Relaxed point defects in ZnBe3Te4 (Pmn21)

Each is one defect in a periodic cell, named by the atoms that it adds and removes. Nearby atoms may have rearranged, and its site needn't be the most stable one. Unless it was free, the lattice is the bulk crystal's, which may come from another functional.

One interstitial H atom (Be18HTe24Zn6, charge +1), loosely relaxed in r2SCAN+rVV10:
49
Lattice="0 7.0052 -6.6866 8.1025 0 -6.6866 -8.1025 -7.0052 -6.6866" pbc="T T T"
Te -0.024 -1.124 -17.42
Be -0.029 1.231 -16.72
Te -2.217 -2.405 -14.268
Te -0.031 1.406 -14.26
Te -0.03 -5.672 -14.246
Te 5.949 4.637 -14.238
Te -4.083 1.142 -14.068
Te 4.021 1.148 -14.058
Zn -0.027 -1.134 -14.047
Be -2.067 -4.659 -13.357
Be -4.102 -1.17 -13.346
Be -2.099 2.367 -13.332
Be 2.024 2.377 -13.339
H -0.117 -1.079 -12.135
Te -1.966 -4.615 -10.909
Te 1.895 -4.619 -10.912
Te -4.071 -1.292 -10.9
Te 4.038 -1.294 -10.884
Te -1.978 2.384 -10.888
Te 1.898 2.388 -10.892
Te 6.14 2.381 -10.905
Te 4.021 5.707 -10.905
Te -0.031 -1.122 -10.442
Be 6.044 4.648 -10.052
Zn -4.089 -5.85 -9.998
Be -6.085 -2.359 -10.047
Be -2.118 -2.395 -9.957
Be 2.081 -2.393 -9.985
Zn -4.099 1.158 -9.98
Zn 4.021 1.166 -9.983
Be -0.03 1.303 -9.952
Be 2.004 4.664 -10.01
Te -5.936 -2.394 -7.578
Te 2.094 4.643 -7.553
Te -2.147 -2.366 -7.513
Te 2.106 -2.358 -7.537
Te -0.026 1.341 -7.523
Te 4.017 1.146 -7.376
Be -6.107 -4.654 -6.675
Be 4.032 -1.172 -6.66
Be -2.074 2.379 -6.66
Be 2.013 2.381 -6.66
Zn -0.035 5.874 -6.685
Be -4.073 -1.159 -6.638
Zn -0.017 -1.118 -6.611
Te 1.895 2.382 -4.213
Te -0.02 -1.126 -4.014
Be -2.028 -2.345 -3.316
Be -0.027 1.215 -3.321

One interstitial H atom (Be18HTe24Zn6, charge -1), loosely relaxed in r2SCAN+rVV10:
49
Lattice="0 7.0052 -6.6866 8.1025 0 -6.6866 -8.1025 -7.0052 -6.6866" pbc="T T T"
Te -0.015 -1.216 -17.476
Be 0 1.09 -16.804
Te 0.003 -5.666 -14.301
Te -2.149 -2.371 -14.296
Te -0.005 1.307 -14.32
Te 5.979 4.647 -14.314
Te -4.049 1.153 -14.106
Te 4.038 1.168 -14.135
Zn 0.003 -1.15 -13.473
Be -2.041 -4.632 -13.416
Be -2.022 2.383 -13.384
Be 2.012 2.378 -13.394
Be -4.086 -1.17 -13.344
Te -1.919 -4.69 -10.973
Te 1.906 -4.694 -10.969
Te 4.058 -1.35 -10.957
Te 6.161 2.371 -10.959
Te 4.064 5.711 -10.952
Te -4.033 -1.342 -10.944
Te 0.007 -0.977 -10.883
Te -1.933 2.414 -10.937
Te 1.938 2.403 -10.938
Be -6.044 -2.33 -10.099
Zn -4.048 1.093 -10.08
Zn 4.048 1.067 -10.098
Be 6.076 4.625 -10.066
Be 2.05 4.67 -10.064
Zn -4.058 -5.84 -10.026
Be 0.003 1.282 -10.032
Be -1.199 -2.717 -9.753
Be 1.184 -2.73 -9.751
H -0.007 -3.337 -9.217
Te -5.955 -2.357 -7.627
Te -2.108 -2.35 -7.551
Te 2.122 -2.348 -7.554
Te -0.004 1.328 -7.591
Te 2.125 4.644 -7.61
Te 4.049 1.154 -7.458
Be -6.073 -4.614 -6.726
Be 4.068 -1.163 -6.73
Be -4.039 -1.146 -6.679
Be -2.052 2.384 -6.727
Be 2.031 2.375 -6.724
Zn -0.006 5.874 -6.716
Zn 0.005 -1.128 -6.629
Te 1.933 2.387 -4.267
Te 0.037 -1.109 -4.04
Be -2.014 -2.294 -3.421
Be 0.011 1.227 -3.373

One interstitial H atom (Be18HTe24Zn6, atomic moments summing to 0.6 μB), loosely relaxed in r2SCAN+rVV10:
49
Lattice="0 7.0052 -6.6866 8.1025 0 -6.6866 -8.1025 -7.0052 -6.6866" pbc="T T T"
Te -0.02 -1.115 -17.443
Be -0.025 1.244 -16.74
Te -0.032 -5.667 -14.254
Te -2.209 -2.406 -14.328
Te -0.035 1.412 -14.304
Te 5.953 4.639 -14.251
Te -4.079 1.135 -14.085
Te 4.016 1.132 -14.061
Zn -0.044 -1.121 -13.791
Be -2.075 -4.629 -13.382
Be -4.077 -1.188 -13.372
Be -2.086 2.354 -13.334
Be 2.007 2.351 -13.342
H -0.062 -1.129 -12.199
Te -1.958 -4.589 -10.93
Te 1.897 -4.596 -10.929
Te -4.053 -1.292 -10.919
Te 4.014 -1.296 -10.874
Te -1.959 2.371 -10.881
Te 1.879 2.377 -10.891
Te 6.132 2.38 -10.906
Te 4.019 5.713 -10.907
Te -0.021 -1.125 -10.27
Be -6.075 -2.346 -10.063
Be 6.048 4.652 -10.069
Zn -4.066 -5.838 -10.017
Zn -4.104 1.163 -9.992
Zn 4.005 1.167 -9.987
Be 1.996 4.658 -10.021
Be -2.082 -2.366 -9.943
Be 2.045 -2.374 -9.94
Be -0.026 1.257 -9.921
Te -5.958 -2.385 -7.623
Te 2.095 4.649 -7.562
Te -2.189 -2.383 -7.491
Te 2.14 -2.385 -7.491
Te -0.032 1.37 -7.484
Te 4.015 1.142 -7.379
Be -6.096 -4.629 -6.699
Be 4.041 -1.177 -6.651
Zn -0.025 -1.136 -6.681
Be -2.089 2.386 -6.655
Be 2.013 2.392 -6.657
Zn -0.03 5.881 -6.685
Be -4.108 -1.184 -6.636
Te 1.897 2.386 -4.216
Te -0.025 -1.127 -4.045
Be -2.037 -2.346 -3.335
Be -0.027 1.21 -3.33
